Relaxed structures from a DFT study of the reaction Ge2H6(g) → GeH3* + GeH3* (dissociative adsorption) at the two atoms of one dimer (bare Si and bare Si) on otherwise H-covered Si(001)-2×1, with one As atom in the nearest like top site that isn't bonded to the site

They can include metastable forms and reference structures, such as a clean host or a free molecule. Learned potentials proposed many of the starting structures, and made any amorphous part.

A slab (AsGe2H51Si111), relaxed in r2SCAN+rVV10 with the first 64 atoms held:
165
Lattice="15.3748 0 0 0 15.3748 0 0 0 27.5" pbc="T T F"
H 1.922 0.789 6
H 5.766 0.789 6
H 9.609 0.789 6
H 13.453 0.789 6
H 1.922 3.055 6
H 5.766 3.055 6
H 9.609 3.055 6
H 13.453 3.055 6
H 1.922 4.633 6
H 5.766 4.633 6
H 9.609 4.633 6
H 13.453 4.633 6
H 1.922 6.899 6
H 5.766 6.899 6
H 9.609 6.899 6
H 13.453 6.899 6
H 1.922 8.476 6
H 5.766 8.476 6
H 9.609 8.476 6
H 13.453 8.476 6
H 1.922 10.742 6
H 5.766 10.742 6
H 9.609 10.742 6
H 13.453 10.742 6
H 1.922 12.32 6
H 5.766 12.32 6
H 9.609 12.32 6
H 13.453 12.32 6
H 1.922 14.586 6
H 5.766 14.586 6
H 9.609 14.586 6
H 13.453 14.586 6
Si 1.922 1.922 6.968
Si 5.766 1.922 6.968
Si 9.609 1.922 6.968
Si 13.453 1.922 6.968
Si 1.922 5.766 6.968
Si 5.766 5.766 6.968
Si 9.609 5.766 6.968
Si 13.453 5.766 6.968
Si 1.922 9.609 6.968
Si 5.766 9.609 6.968
Si 9.609 9.609 6.968
Si 13.453 9.609 6.968
Si 1.922 13.453 6.968
Si 5.766 13.453 6.968
Si 9.609 13.453 6.968
Si 13.453 13.453 6.968
Si 0 1.922 8.327
Si 3.844 1.922 8.327
Si 7.687 1.922 8.327
Si 11.531 1.922 8.327
Si 0 5.766 8.327
Si 3.844 5.766 8.327
Si 7.687 5.766 8.327
Si 11.531 5.766 8.327
Si 0 9.609 8.327
Si 3.844 9.609 8.327
Si 7.687 9.609 8.327
Si 11.531 9.609 8.327
Si 0 13.453 8.327
Si 3.844 13.453 8.327
Si 7.687 13.453 8.327
Si 11.531 13.453 8.327
Si 3.881 0.002 9.689
Si 7.654 0 9.684
Si 11.566 0 9.681
Si 15.342 0.002 9.684
Si 3.873 3.844 9.682
Si 7.651 3.842 9.677
Si 11.574 3.841 9.674
Si 15.339 3.845 9.687
Si 3.88 7.686 9.689
Si 7.659 7.689 9.684
Si 11.571 7.69 9.682
Si 15.34 7.687 9.687
Si 3.874 11.53 9.686
Si 7.65 11.532 9.683
Si 11.559 11.531 9.686
Si 15.334 11.529 9.687
Si 9.615 3.831 10.926
Si 1.923 0.004 10.958
Si 1.921 3.846 10.959
Si 1.923 7.689 10.961
Si 9.614 7.695 10.952
Si 1.918 11.532 10.958
Si 9.6 11.531 10.959
Si 9.61 15.366 10.952
Si 5.774 0.005 11.137
Si 13.452 0.004 11.125
Si 5.762 3.842 11.12
Si 13.449 3.851 11.132
Si 5.775 7.685 11.133
Si 13.453 7.685 11.134
Si 5.765 11.531 11.13
Si 13.443 11.524 11.134
Si 9.619 1.921 12.249
Si 9.661 5.751 12.227
Si 1.923 1.925 12.277
Si 1.921 5.767 12.278
Si 1.917 9.612 12.278
Si 9.635 9.61 12.281
Si 1.917 13.456 12.271
Si 9.61 13.451 12.275
Si 5.777 1.937 12.541
Si 13.447 1.928 12.527
Si 5.775 5.756 12.532
Si 13.426 5.766 12.545
Si 5.764 9.606 12.536
Si 13.424 9.601 12.541
Si 5.768 13.452 12.534
Si 13.446 13.457 12.521
Si 7.853 5.681 13.703
Si 0.106 1.926 13.767
Si 3.737 1.927 13.773
Si 11.408 1.927 13.76
Si 7.834 1.967 13.752
Si 0.099 5.766 13.764
Si 3.739 5.764 13.774
Si 11.391 5.845 13.796
Si 11.405 9.527 13.81
Si 0.093 9.609 13.76
Si 3.73 9.618 13.778
Si 7.799 9.62 13.777
Si 11.422 13.449 13.768
Si 0.101 13.459 13.76
Si 3.729 13.459 13.764
Si 7.8 13.461 13.774
Si 8.707 7.643 14.693
Si 10.771 3.87 14.935
Si 0.713 0.003 14.984
Si 3.122 0.003 14.987
Si 8.405 0.028 14.981
Si 10.812 0.003 14.982
Si 0.712 3.849 14.989
Si 3.12 3.846 14.994
Si 0.703 7.69 14.981
Si 3.106 7.689 14.978
Si 0.695 11.533 14.977
Si 3.099 11.545 14.984
Si 8.447 11.54 14.993
Si 10.853 11.507 14.974
As 8.319 3.85 15.19
Si 11.003 7.679 15.275
H 11.252 3.844 16.349
H 5.931 6.279 16.298
H 0.18 0 16.379
H 7.865 0.034 16.374
H 11.348 0.012 16.375
H 0.177 3.846 16.383
H 3.657 3.85 16.389
H 8.06 7.558 16.357
H 0.182 7.689 16.38
H 3.612 7.685 16.385
H 0.166 11.537 16.373
H 7.913 11.535 16.388
H 11.363 11.536 16.378
H 3.608 11.567 16.388
H 3.656 15.372 16.382
H 5.556 10.013 16.486
Ge 6.766 7.153 17.222
Ge 5.829 9.287 17.793
H 7.381 6.334 18.349
H 4.54 9.092 18.576
H 6.849 10.049 18.625

A slab (AsGe2H51Si111), relaxed in r2SCAN+rVV10 with the first 64 atoms held:
165
Lattice="15.3748 0 0 0 15.3748 0 0 0 27.5" pbc="T T F"
H 1.922 0.789 6
H 5.766 0.789 6
H 9.609 0.789 6
H 13.453 0.789 6
H 1.922 3.055 6
H 5.766 3.055 6
H 9.609 3.055 6
H 13.453 3.055 6
H 1.922 4.633 6
H 5.766 4.633 6
H 9.609 4.633 6
H 13.453 4.633 6
H 1.922 6.899 6
H 5.766 6.899 6
H 9.609 6.899 6
H 13.453 6.899 6
H 1.922 8.476 6
H 5.766 8.476 6
H 9.609 8.476 6
H 13.453 8.476 6
H 1.922 10.742 6
H 5.766 10.742 6
H 9.609 10.742 6
H 13.453 10.742 6
H 1.922 12.32 6
H 5.766 12.32 6
H 9.609 12.32 6
H 13.453 12.32 6
H 1.922 14.586 6
H 5.766 14.586 6
H 9.609 14.586 6
H 13.453 14.586 6
Si 1.922 1.922 6.968
Si 5.766 1.922 6.968
Si 9.609 1.922 6.968
Si 13.453 1.922 6.968
Si 1.922 5.766 6.968
Si 5.766 5.766 6.968
Si 9.609 5.766 6.968
Si 13.453 5.766 6.968
Si 1.922 9.609 6.968
Si 5.766 9.609 6.968
Si 9.609 9.609 6.968
Si 13.453 9.609 6.968
Si 1.922 13.453 6.968
Si 5.766 13.453 6.968
Si 9.609 13.453 6.968
Si 13.453 13.453 6.968
Si 0 1.922 8.327
Si 3.844 1.922 8.327
Si 7.687 1.922 8.327
Si 11.531 1.922 8.327
Si 0 5.766 8.327
Si 3.844 5.766 8.327
Si 7.687 5.766 8.327
Si 11.531 5.766 8.327
Si 0 9.609 8.327
Si 3.844 9.609 8.327
Si 7.687 9.609 8.327
Si 11.531 9.609 8.327
Si 0 13.453 8.327
Si 3.844 13.453 8.327
Si 7.687 13.453 8.327
Si 11.531 13.453 8.327
Si 3.881 0.002 9.689
Si 7.654 -0.001 9.683
Si 11.567 -0.001 9.682
Si 15.342 0.001 9.685
Si 3.872 3.844 9.682
Si 7.65 3.843 9.678
Si 11.572 3.842 9.676
Si 15.337 3.846 9.689
Si 3.878 7.685 9.688
Si 7.659 7.688 9.683
Si 11.572 7.689 9.682
Si 15.339 7.686 9.687
Si 3.872 11.531 9.684
Si 7.652 11.532 9.682
Si 11.563 11.532 9.685
Si 15.334 11.529 9.688
Si 9.613 3.836 10.931
Si 1.923 0.002 10.96
Si 1.92 3.846 10.961
Si 1.922 7.686 10.96
Si 9.615 7.695 10.95
Si 1.917 11.531 10.958
Si 9.604 11.537 10.953
Si 9.61 15.366 10.951
Si 5.773 0.005 11.136
Si 13.453 0.001 11.128
Si 5.761 3.842 11.12
Si 13.447 3.853 11.136
Si 5.774 7.681 11.128
Si 13.453 7.686 11.137
Si 5.763 11.534 11.123
Si 13.445 11.522 11.138
Si 9.619 1.921 12.247
Si 9.657 5.757 12.238
Si 1.923 1.924 12.277
Si 1.921 5.767 12.28
Si 1.916 9.609 12.275
Si 9.644 9.615 12.269
Si 1.92 13.453 12.274
Si 9.611 13.452 12.276
Si 5.774 1.937 12.539
Si 13.449 1.927 12.528
Si 5.772 5.755 12.533
Si 5.759 9.606 12.52
Si 13.426 9.601 12.549
Si 5.768 13.453 12.531
Si 13.449 13.453 12.528
Si 13.425 5.769 12.552
Si 7.832 1.963 13.747
Si 7.844 5.691 13.714
Si 7.8 9.634 13.74
Si 0.107 1.924 13.77
Si 3.737 1.925 13.773
Si 11.408 1.923 13.757
Si 0.1 5.768 13.769
Si 3.738 5.765 13.777
Si 11.388 5.85 13.806
Si 11.401 9.527 13.815
Si 0.099 9.608 13.766
Si 3.732 9.611 13.768
Si 11.421 13.446 13.772
Si 0.107 13.453 13.768
Si 3.734 13.454 13.767
Si 7.799 13.46 13.772
Si 8.683 7.668 14.692
Si 10.772 3.865 14.931
Si 0.717 0.001 14.986
Si 3.126 0.001 14.988
Si 8.403 0.026 14.98
Si 10.81 0.001 14.982
Si 0.713 3.847 14.99
Si 3.122 3.844 14.994
Si 0.711 7.689 14.988
Si 3.118 7.691 14.986
Si 0.714 11.529 14.986
Si 3.122 11.533 14.987
Si 8.432 11.534 14.989
Si 10.84 11.505 14.978
As 8.321 3.843 15.184
Si 10.978 7.684 15.283
H 11.251 3.83 16.346
H 7.846 7.806 16.262
H 0.185 0 16.382
H 3.66 -0.001 16.382
H 7.861 0.032 16.372
H 11.345 0.015 16.376
H 0.18 3.844 16.385
H 3.659 3.845 16.389
H 0.187 7.689 16.386
H 3.645 7.7 16.385
H 0.183 11.532 16.382
H 3.659 11.531 16.381
H 7.878 11.506 16.376
H 11.349 11.534 16.383
H 5.99 6.178 16.467
Ge 6.98 6.955 17.322
H 9.857 5.573 17.776
H 6.273 8.089 18.06
Ge 8.583 5.691 18.593
H 7.99 4.326 18.896
H 8.848 6.455 19.884
